Relaxed structures from a DFT study of gaseous CpH; name: cyclopentadiene

They can include metastable forms and fragments. An ion may have rearranged or come apart. Learned potentials proposed many of the starting structures.

The cation of the molecule with SMILES C1=CCC=C1 (5 C and 6 H atoms, charge +1, doublet), relaxed in ωB97X-D3(BJ):
11
pbc="F F F"
C 1.306 -0.034 0.145
C 0.387 -1.073 0.283
C -0.991 -0.572 0.026
C -0.746 0.866 -0.275
C 0.618 1.143 -0.194
H 2.376 -0.123 0.279
H 0.63 -2.098 0.539
H -1.477 -1.095 -0.808
H -1.654 -0.71 0.89
H -1.521 1.584 -0.52
H 1.071 2.112 -0.365

The neutral form of the molecule with SMILES [C]1=CCC=C1 (5 C and 5 H atoms, doublet), relaxed in ωB97X-D3(BJ):
10
pbc="F F F"
C 0.578 1.38 -0.043
C -0.704 1.107 -0.255
C -0.839 -0.396 -0.115
C 0.561 -0.855 0.2
C 1.391 0.199 0.241
H -1.518 1.78 -0.482
H -1.539 -0.664 0.686
H -1.213 -0.853 -1.038
H 0.829 -1.891 0.365
H 2.454 0.193 0.441

The cation of the molecule with SMILES [C]1=CCC=C1 (5 C and 5 H atoms, charge +1, singlet), relaxed in ωB97X-D3(BJ):
10
pbc="F F F"
C 0.418 1.098 -0.017
C -0.796 1.216 -0.307
C -0.774 -0.397 -0.136
C 0.623 -0.892 0.234
C 1.44 0.165 0.313
H -1.654 1.811 -0.564
H -1.493 -0.598 0.661
H -1.087 -0.78 -1.111
H 0.841 -1.941 0.392
H 2.483 0.318 0.536

The anion of the molecule with SMILES [C]1=CCC=C1 (5 C and 5 H atoms, charge -1, singlet), relaxed in ωB97X-D3(BJ):
10
pbc="F F F"
C 0.579 1.492 0.362
C -0.707 1.059 0.234
C -0.844 -0.415 -0.115
C 0.597 -0.838 -0.185
C 1.36 0.239 0.084
H -1.601 1.673 0.36
H -1.4 -0.984 0.648
H -1.365 -0.581 -1.071
H 0.93 -1.848 -0.415
H 2.451 0.203 0.097
